Relaxed structures: amorphous Ti49Al36Ge15 oxide

A learned potential made each cell by melting and quenching, and DFT then relaxed it at 0 K.

A cell of the glass, with its volume free (Al12Ge5O62Ti17), relaxed in r2SCAN+rVV10:
96
Lattice="10.3166 0 0 0 10.3166 0 0 0 10.3166" pbc="T T T"
Ge 3.19 0.021 0.293
O 1.51 0.161 0.756
Ge 4.903 6.317 0.791
O 8.896 8.61 0.786
O 2.579 4.191 0.89
O 5.357 4.634 0.93
Ti 0.308 1.548 0.989
O 9.25 5.803 0.986
Ti 1.018 5.004 1.075
Al 7.174 8.73 1.072
O 1.257 7.002 1.172
O 10.186 3.413 1.424
Al 8.522 4.033 1.394
O 7.392 2.449 1.522
O 6.358 7.182 1.558
O 4.223 9.904 1.61
Ti 9.865 7.496 1.758
O 3.736 6.779 1.962
O 4.288 2.329 2.248
Ti 5.753 3.47 2.328
O 6.904 9.908 2.349
O 9.531 1.016 2.647
Ge 7.736 1.089 2.629
O 7.469 4.697 2.618
O 1.543 1.891 2.743
O 1.072 5.342 2.939
Al 7.124 6.354 2.962
Ti 2.189 7.063 2.982
O 8.531 7.334 3.229
O 0.525 8.029 3.316
Ti 4.496 9.507 3.351
Ge 3.126 2.076 3.53
O 3.093 8.603 3.755
O 5.245 4.077 3.861
O 7.03 1.798 4.044
Ge 0.268 1.63 4.165
O 4.129 0.761 4.345
O 6.151 6.452 4.416
O 2.659 3.342 4.68
O 10.271 3.297 4.655
Al 1.031 4.783 4.658
O 2.434 6.214 4.654
Al 9.667 7.575 4.656
O 5.66 9.131 4.845
O 1.558 0.667 4.891
O 9.278 0.887 5.243
O 9.826 5.846 5.166
Al 5.923 4.801 5.292
O 7.475 3.79 5.609
Ti 7.897 1.912 5.722
O 0.432 8.431 5.835
Ti 6.42 7.753 5.861
O 8.288 8.082 5.899
Al 1.581 9.74 6.079
Ti 4.923 0.207 6.192
Al 8.602 5.039 6.168
Al 3.225 6.052 6.207
O 4.411 4.68 6.299
O 6.66 0.849 6.528
O 4.335 2.057 6.57
Ti 2.909 3.27 6.57
O 1.726 4.871 6.558
O 6.981 5.884 6.595
O 3.258 9.396 6.574
O 4.716 6.967 6.709
O 1.449 2.264 7.097
O 5.815 8.831 7.334
Ti 9.558 8.701 7.357
O 9.498 4.952 7.648
O 2.404 6.974 7.611
O 0.633 10.116 7.618
O 8.882 2.213 7.66
Al 0.894 5.882 7.868
Ti 3.782 8.188 7.987
O 4.773 0.393 8.13
Ti 5.857 5.605 8.145
Ti 0.24 1.544 8.177
O 8.355 9.701 8.212
O 6.039 3.85 8.317
O 9.996 7.259 8.323
O 3.462 3.549 8.45
Ti 4.924 2.235 8.453
Ti 6.607 10.06 8.586
O 7.3 6.275 9.086
O 6.57 1.556 9.253
Al 8.101 2.364 9.276
Ti 8.977 5.636 9.339
O 4.664 6.606 9.368
O 0.751 5.226 9.506
O 3.213 9.034 9.456
O 1.153 2.3 9.667
Al 2.691 3.069 9.927
O 8.309 3.962 9.92
O 3.756 1.631 10.021
O 6.237 9.148 10.017
O 9.288 1.279 10.084

A cell of the glass, with its volume free (Al12Ge5O62Ti17), relaxed in r2SCAN+rVV10:
96
Lattice="10.3514 0 0 0 10.3514 0 0 0 10.3514" pbc="T T T"
Al 9.581 3.635 0.078
Al 9.25 6.889 0.078
O 10.14 5.353 0.151
O 2.828 2.379 0.315
O 2.019 9.578 0.289
O 7.736 7.49 0.748
O 0.436 7.527 0.821
O 6.847 0.251 0.914
Al 1.402 5.948 0.938
Ti 2.94 0.781 1.016
O 5.638 5.544 1.036
O 9.267 9.671 1.151
Ge 7.035 4.582 1.363
Ge 0.642 9.252 1.387
O 0.99 0.821 1.708
O 9.876 3.221 1.786
Ti 7.013 8.735 1.787
O 5.297 8.213 1.952
O 3.096 6.089 2.098
O 6.59 3.135 2.216
Ti 4.825 6.511 2.316
O 8.281 5.293 2.417
O 1.013 5.158 2.482
O 3.756 0.871 2.668
Ti 6.981 1.343 2.784
O 1.352 8.858 2.93
Ti 0.261 1.941 2.957
Al 9.813 4.578 3.045
O 1.869 2.855 3.234
Al 2.566 4.59 3.183
O 4.199 3.844 3.273
O 7.626 7.785 3.34
O 8.648 1.468 3.377
O 6.752 9.983 3.448
O 5.964 5.748 3.659
Ti 2.891 1.45 4.175
Ti 5.669 3.876 4.247
Ti 7.805 6.19 4.225
O 9.729 5.921 4.331
O 1.148 0.798 4.393
O 9.829 3.301 4.383
O 9.416 9.219 4.36
O 6.375 2.083 4.462
Ti 0.819 9.265 4.63
O 7.555 4.3 4.939
O 2.442 5.18 4.857
Ti 7.687 9.131 4.869
Ti 8.32 2.527 5.209
O 1.692 7.736 5.255
Ti 0.893 6.172 5.407
O 4.796 7.502 5.439
O 3.541 0.164 5.51
O 3.172 2.633 5.602
O 7.83 7.332 5.735
O 8.181 0.583 5.872
O 4.897 4.547 5.855
Al 4.496 9.11 6.084
O 6.188 9.659 6.129
Al 3.038 4.343 6.401
O 0.438 9.619 6.545
Ge 5.129 6.205 6.556
O 9.909 2.241 6.82
O 1.187 4.684 6.784
O 10.093 6.847 6.762
Ge 6.777 0.771 7.054
Ti 3.41 1.494 7.126
O 7.139 2.562 7.06
Al 8.341 6.462 7.344
O 3.59 5.919 7.449
Al 0.281 0.744 7.48
Ge 10.243 3.822 7.536
O 6.577 6.12 7.526
O 8.742 4.691 7.695
O 3.96 8.979 7.719
O 5.07 1.075 7.798
O 3.143 3.271 7.911
Ti 0.143 8.308 7.888
O 1.958 0.945 7.97
O 7.161 0.05 8.699
Ti 6.673 3.72 8.681
O 1.635 7.938 8.657
O 8.946 7.449 8.77
O 9.899 10.095 8.772
O 5.205 4.594 9.028
O 0.526 3.309 9.134
Al 3.924 5.761 9.223
Ti 3.264 8.776 9.318
Al 2.288 3.443 9.431
Al 5.772 0.711 9.693
O 6.199 2.393 9.708
O 4.054 7.334 9.95
Ti 8.618 0.289 10.012
O 2.468 5.108 10.025
O 8.948 1.965 10.056
O 7.862 4.355 10.178
O 4.259 10.34 10.199

A cell of the glass, with its volume free (Al14Ge5O65Ti17), relaxed in r2SCAN+rVV10:
101
Lattice="10.2073 0 0 0 10.2073 0 0 0 10.2073" pbc="T T T"
O 0.137 3.677 0.047
O 0.726 7.033 0.004
O 2.44 4.809 0.106
Al 3.72 8.595 0.188
O 2.204 9.681 0.315
Ti 6.673 6.689 0.416
O 6.27 0.51 0.616
Ti 4.256 4.244 0.645
O 8.63 2.056 0.676
O 7.728 4.691 0.736
O 8.302 7.439 0.761
Ti 8.276 0.407 0.936
O 1.846 1.75 1.006
O 9.941 9.667 0.979
Al 1.601 3.538 1.192
O 5.715 3.167 1.296
O 5.328 5.598 1.388
O 3.032 7.45 1.434
Al 9.028 3.603 1.479
Al 1.318 6.852 1.727
O 4.329 9.395 1.803
Ti 1.432 0.186 2.039
O 3.23 3.698 2.098
Al 6.525 4.423 2.36
O 9.894 6.182 2.4
Al 8.455 7.247 2.549
O 6.729 8.238 2.517
O 0.355 3.594 2.563
O 7.758 0.353 2.708
Ti 5.828 10.073 2.676
O 1.297 8.357 2.827
O 7.933 3.497 2.972
O 2.038 5.701 2.95
Ti 3.356 8.347 3.111
O 0.226 0.932 3.155
O 7.217 6.008 3.161
O 2.665 0.13 3.461
O 5.432 1.427 3.465
O 4.363 6.7 3.646
Ti 3.621 4.778 3.686
Al 0.494 5.187 3.673
O 9.094 8.473 3.695
Ge 6.034 7.239 3.844
O 5.403 4.135 3.852
O 5.039 9.018 4.138
Ti 8.716 0.14 4.349
Al 0.502 2.322 4.32
O 3.212 3.017 4.553
Ge 0.473 8.221 4.571
Al 7.891 3.307 4.72
O 9.041 1.971 4.861
Ti 4.936 2.353 4.96
O 0.827 3.976 4.968
O 0.284 6.495 4.969
O 2.237 8.497 5.091
Al 2.636 0.223 5.326
O 7.226 10.154 5.258
O 3.003 5.33 5.367
O 6.681 7.6 5.439
O 8.579 4.728 5.451
O 10.079 9.622 5.626
O 4.343 0.677 5.705
O 1.408 1.517 5.691
O 6.709 2.634 5.874
Ti 5.685 9.404 6.09
Ti 2.42 3.892 6.203
Ti 9.766 5.443 6.54
O 4.285 8.22 6.548
O 5.981 5.407 6.646
O 4.222 3.136 6.771
Ge 7.014 6.788 7.103
O 8.775 6.842 7.113
Ti 2.63 8.154 7.103
Al 0.502 0.489 7.171
O 2.244 9.925 7.155
Al 7.381 1.845 7.369
O 1.216 6.8 7.401
O 0.887 4.168 7.495
O 6.241 0.498 7.583
O 9.2 1.664 7.597
Ge 4.78 4.583 7.597
O 6.449 8.366 7.663
O 3.149 5.124 7.788
O 8.759 4.232 8.151
O 0.092 9.346 8.367
O 1.275 1.707 8.526
Ge 10.118 3.046 8.553
O 6.858 2.617 8.898
Ti 1.933 6.138 8.948
O 7.126 6.192 8.911
O 3.074 7.564 8.946
Ti 6.137 9.543 9.09
Al 7.337 4.367 9.209
O 5.386 4.546 9.23
O 4.271 10.019 9.272
O 7.988 9.53 9.549
Ti 2.691 1.028 9.605
Ti 9.69 8.515 9.745
O 4 2.37 9.829
O 5.506 7.991 10.121
Al 5.728 2.062 10.172

A cell of the glass, with its volume free (Al12Ge6O64Ti17), relaxed in r2SCAN+rVV10:
99
Lattice="10.5896 0 0 0 10.5896 0 0 0 10.5896" pbc="T T T"
Al 1.591 7.017 0.249
Al 4.617 7.459 0.194
O 7.949 5.23 0.305
O 2.389 5.367 0.347
O 0.33 8.312 0.312
O 4.067 0.742 0.374
Ti 0.252 10.147 0.356
O 10.264 3.436 0.642
O 5.211 4.446 0.614
Ti 2.341 1.617 0.657
O 6.335 7.462 0.666
O 6.704 10.17 1.049
O 9.368 0.115 1.11
Ti 7.997 7.034 1.26
O 1.684 0.084 1.35
O 7.557 3.048 1.396
Al 5.108 0.052 1.605
Ti 9.004 4.281 1.583
O 9.738 6.113 1.751
O 4.324 6.719 1.877
O 2.258 2.743 2.043
O 1.757 7.331 2.087
Al 8.124 9.987 2.129
Al 5.38 5.263 2.208
O 8.497 8.291 2.375
O 4.192 9.399 2.55
O 4.787 1.215 2.938
O 6.964 5.893 2.878
Ti 0.32 6.541 3.148
Ti 3.271 7.665 3.09
O 1.017 4.954 3.229
O 4.884 4.13 3.433
O 8.93 4.199 3.464
Ge 1.64 3.354 3.587
O 7.367 10.331 3.658
O 10.069 10.138 3.803
O 2.297 0.52 4.081
O 7.139 2.327 4.094
O 0.218 2.425 4.107
Ge 3.942 10.512 4.067
Al 5.374 2.439 4.16
O 3.443 6.322 4.303
Ti 7.928 5.681 4.515
O 9.508 6.498 4.539
O 1.197 7.592 4.561
Ti 0.579 0.627 4.674
Ti 8.687 2.791 4.678
O 3.633 8.819 4.813
O 2.705 3.559 4.912
Ge 8.499 10.173 4.945
Al 4.073 4.685 5.018
O 4.924 0.774 5.312
O 9.146 1.147 5.525
O 5.212 3.445 5.711
O 7.982 4.156 5.807
O 9.195 8.735 5.751
O 7.11 6.763 5.86
Ti 3.158 7.481 6.018
Ti 0.131 7.38 6.074
O 7.08 9.736 6.307
O 0.867 0.149 6.43
O 4.338 5.912 6.41
O 0.459 5.629 6.548
Al 5.851 0.388 6.771
Al 6.577 3.555 6.764
Ge 7.842 8.098 6.854
O 1.656 7.876 7.031
O 6.866 1.843 7.137
O 4.197 8.199 7.397
O 9.321 7.406 7.691
Ti 5.521 6.35 7.815
O 6.275 4.715 8.041
O 4.694 0.298 8.123
Ti 0.576 0.367 8.164
Ge 1.005 5.227 8.158
O 2.726 5.03 8.286
O 6.711 7.815 8.252
O 9.561 1.398 8.387
O 0.396 3.633 8.412
Al 7.716 1.552 8.693
Ti 3.579 9.23 8.805
O 10.357 9.579 8.933
O 2.26 10.426 8.884
O 7.443 10.417 8.977
O 8.318 3.141 9.348
Al 9.979 7.859 9.307
Al 4.556 1.492 9.433
O 4.71 6.244 9.441
O 0.522 6.432 9.393
O 6.144 2.153 9.631
Ge 10.07 2.745 9.585
O 3.311 2.741 9.758
Ti 3.55 4.642 9.894
Ti 6.931 9.048 9.938
O 0.762 1.424 10.037
O 5.03 9.063 9.992
O 2.949 7.966 10.188
O 8.489 8.025 10.25
Ti 6.837 3.72 10.528

A cell of the glass, with its volume free (Al12Ge5O62Ti17), relaxed in r2SCAN+rVV10:
96
Lattice="10.2669 0 0 0 10.2669 0 0 0 10.2669" pbc="T T T"
Ti 5.813 7.27 0.125
O 6.411 1.144 0.23
Al 2.222 8.033 0.241
O 0.321 8.651 0.201
O 8.895 2.033 0.319
O 7.705 6.508 0.455
O 3.996 7.496 0.606
O 1.201 1.544 1.116
Ti 10.092 2.983 1.142
O 7.621 9.113 1.381
O 3.714 4.294 1.495
Al 9.35 8.736 1.504
O 5.685 6.023 1.565
O 1.929 6.814 1.624
Ge 6.629 0.233 1.734
O 9.084 4.546 1.662
O 4.878 10.241 1.764
Al 7.346 5.307 1.904
Ti 0.458 5.742 2.107
Ti 3.869 6.225 2.066
O 1.226 4.045 2.234
O 6.73 3.683 2.339
O 9.567 7.263 2.367
O 9.95 9.901 2.655
Ti 1.2 0.802 2.759
O 2.596 9.946 2.911
Al 2.929 3.64 2.968
O 9.739 2.138 3.132
O 7.252 1.092 3.167
O 4.544 2.298 3.247
O 4.372 7.419 3.306
O 7.544 6.12 3.524
O 2.17 2.14 3.692
Ti 3.945 0.547 3.812
Ti 6.242 2.89 3.77
O 3.07 5.318 3.75
O 10.18 5.485 3.943
Ti 8.903 0.497 4.044
Al 9.031 7.062 4.069
Ti 9.725 3.699 4.284
O 8.052 8.819 4.288
O 5.34 9.712 4.254
O 5.501 4.536 4.556
O 7.94 3.785 4.818
O 0.697 0.41 4.915
Ti 3.713 6.794 4.862
O 0.059 7.824 5.041
Ge 6.464 8.66 5.02
Ge 7.018 5.456 5.174
O 2.599 8.081 5.167
O 5.86 7.07 5.412
Al 1.208 9.077 5.518
O 3.243 0.621 5.553
O 8.428 0.981 5.644
Al 1.794 1.919 5.561
O 0.44 3.099 5.576
O 5.673 1.917 5.736
O 3.245 3.115 5.741
O 8.465 6.42 5.809
Ti 4.576 4.182 6.24
Al 6.983 1.137 6.569
O 3.695 5.745 6.58
Ti 9.982 6.979 6.735
O 6.573 9.554 6.668
O 6.422 4.866 6.805
Al 4.061 1.711 6.853
O 0.588 8.738 7.187
O 0.683 5.565 7.351
O 4.074 8.115 7.368
O 2.295 1.813 7.552
O 4.821 3.182 7.784
Ge 5.259 9.193 7.871
O 7.353 2.044 8.037
O 4.723 0.582 8.12
Al 3.793 6.541 8.21
Ti 6.694 3.831 8.349
O 9.076 7.365 8.372
O 8.374 4.573 8.694
Ti 9.994 9.29 8.783
O 0.426 0.663 8.902
O 5.466 6.435 8.905
O 8.332 9.897 8.906
Ti 1.439 5.216 8.974
O 2.208 7.028 9.011
O 3.258 4.84 9.079
Ti 1.766 1.768 9.296
Al 7.851 1.196 9.495
Ge 8.834 6.017 9.495
O 5.669 9.041 9.581
O 0.94 3.417 9.669
O 5.962 3.933 9.948
O 3.607 2.068 10.09
Al 4.227 3.76 10.149
O 2.858 9.733 10.093
Ti 4.392 0.367 10.215
O 0.175 5.845 10.241

A cell of the glass, with its volume free (Al12Ge5O62Ti17), relaxed in r2SCAN+rVV10:
96
Lattice="10.2643 0 0 0 10.2643 0 0 0 10.2643" pbc="T T T"
O 3.961 5.9 0.172
O 1.412 5.038 0.335
O 2.349 7.915 0.283
O 3.236 10.087 0.427
Al 3.869 1.402 0.509
Ti 2.996 4.302 0.492
O 5.709 3.917 0.63
O 7.907 0.83 0.721
O 6.77 6.211 0.751
O 2.465 2.454 0.866
O 7.929 8.505 0.919
O 0.92 0.332 1.043
Ti 10.035 4.77 1.102
Ti 9.429 9.958 1.326
O 8.373 3.763 1.383
Ti 3.85 8.61 1.561
Ti 5.159 5.69 1.698
O 5.364 9.56 1.726
O 9.44 6.185 1.814
O 4.898 1.7 1.871
Ti 6.568 0.621 2.04
Ti 1.161 1.854 2.155
O 3.843 4.321 2.197
Al 8.509 7.55 2.276
O 9.596 1.298 2.534
O 4.599 7.163 2.454
O 9.922 8.629 2.525
O 0.363 3.593 2.573
Al 5.171 3.156 2.865
O 2.57 8.912 2.916
O 6.899 2.347 3.033
Ti 8.682 2.779 3.141
O 6.04 4.847 3.268
O 7.391 9.862 3.271
O 2.015 1.371 3.602
O 1.124 6.429 3.66
O 7.538 7.197 3.727
Ti 1.244 8.283 3.868
O 8.831 4.675 4.194
O 4.329 2.678 4.424
Ti 0.565 4.97 4.54
Ge 7.205 5.423 4.499
Al 6.81 8.711 4.501
O 0.137 9.57 4.735
O 8.885 2.092 4.872
O 5.088 8.665 4.898
O 1.76 3.683 4.968
Ge 2.65 2.064 5.118
O 6.736 3.83 5.546
O 2.208 8.02 5.614
Ti 9.514 0.349 5.81
O 3.235 0.446 5.907
Al 5.092 3.217 5.911
O 6.791 6.437 5.915
O 7.457 9.678 5.861
Ti 3.885 8.908 6.132
Al 8.127 2.974 6.21
O 0.593 5.845 6.15
O 0.691 1.514 6.359
O 4.444 4.788 6.515
O 3.292 2.679 6.784
O 5.618 1.838 6.913
O 8.991 4.218 7.043
Al 1.47 7.25 7.075
Ge 6.635 0.287 7.192
O 8.143 1.52 7.209
Ge 5.668 5.956 7.181
O 9.724 9.523 7.259
O 4.587 7.316 7.432
Al 2.925 4.326 7.536
O 4.955 9.835 7.475
Al 3.927 1.117 7.645
Ti 10.163 5.099 7.948
O 1.228 3.69 8.009
O 2.407 5.982 7.98
Ge 0.881 1.921 8.063
O 10.209 7.068 8.102
O 2.352 8.541 8.151
O 6.164 4.919 8.505
Ti 8.996 8.449 8.504
O 2.24 0.893 8.574
O 7.474 7.451 8.591
O 7.414 10.057 8.737
O 3.705 3.845 9.058
Al 8.179 1.394 9.194
Al 5.433 3.278 9.189
Ti 3.524 7.255 9.152
O 4.728 1.62 9.267
O 9.904 1.769 9.253
O 7.212 2.867 9.252
O 9.204 4.963 9.593
Ti 1.725 9.506 9.769
O 10.062 9.155 9.882
O 4.952 8.107 9.97
Al 6.686 7.806 10.124
Ti 7.425 4.498 10.248
